Relaxed point defects in LiIn5Rh6 (P2/m)

Each is one defect in a periodic cell, named by the atoms that it adds and removes. Nearby atoms may have rearranged, and its site needn't be the most stable one. Unless it was free, the lattice is the bulk crystal's, which may come from another functional.

One In vacancy (In19Li4Rh24), relaxed in r2SCAN:
47
Lattice="-7.7722 0 5.4806 -7.7675 0 -5.5011 0.0023 -8.9623 -5.4908" pbc="T T T"
Rh -7.777 -8.925 -8.218
Rh -7.777 -4.521 -8.218
In -5.219 -8.959 -7.317
In -9.075 -6.723 -7.055
Rh -2.592 -8.954 -6.487
Rh -6.446 -6.723 -6.469
Rh -11.541 -6.723 -5.497
In -3.876 -6.723 -5.483
Li -7.755 -4.466 -5.514
Li -7.749 -0.007 -5.486
Rh -12.88 -8.942 -4.583
Rh -5.181 -8.947 -4.559
Rh -12.88 -4.503 -4.583
Rh -5.181 -4.498 -4.559
Rh -9.092 -2.299 -4.555
Rh -1.301 -6.723 -4.504
In -10.247 -8.768 -3.828
In -14.252 -6.723 -3.808
In -6.629 -6.723 -3.795
In -10.247 -4.677 -3.828
In -2.526 -4.471 -3.729
In -6.525 -2.216 -3.748
Rh -11.656 -6.723 -2.761
Rh -11.637 -2.279 -2.79
Rh -3.867 -2.203 -2.78
Rh -3.86 -6.723 -2.729
Rh -7.762 -4.471 -2.738
In -5.213 -8.945 -1.803
In -12.992 -4.486 -1.836
In -5.213 -4.5 -1.803
In -9.002 -2.248 -1.772
In -1.233 -2.235 -1.762
In -8.97 -6.723 -1.722
Rh -6.393 -6.723 -0.976
Rh -10.364 -4.491 -1.006
Rh -2.646 -4.448 -1.006
Rh -14.207 -2.26 -0.958
Rh -10.416 -0.034 -1.016
Rh -6.437 -2.223 -0.947
Li -7.751 -4.476 0.005
In -11.65 -2.251 -0.026
In -3.88 -2.232 -0.015
Li -7.757 -0.016 -0.023
Rh -9.094 -2.183 0.936
In -6.527 -2.267 1.743
In -2.528 -0.012 1.762
Rh -7.764 -0.011 2.752
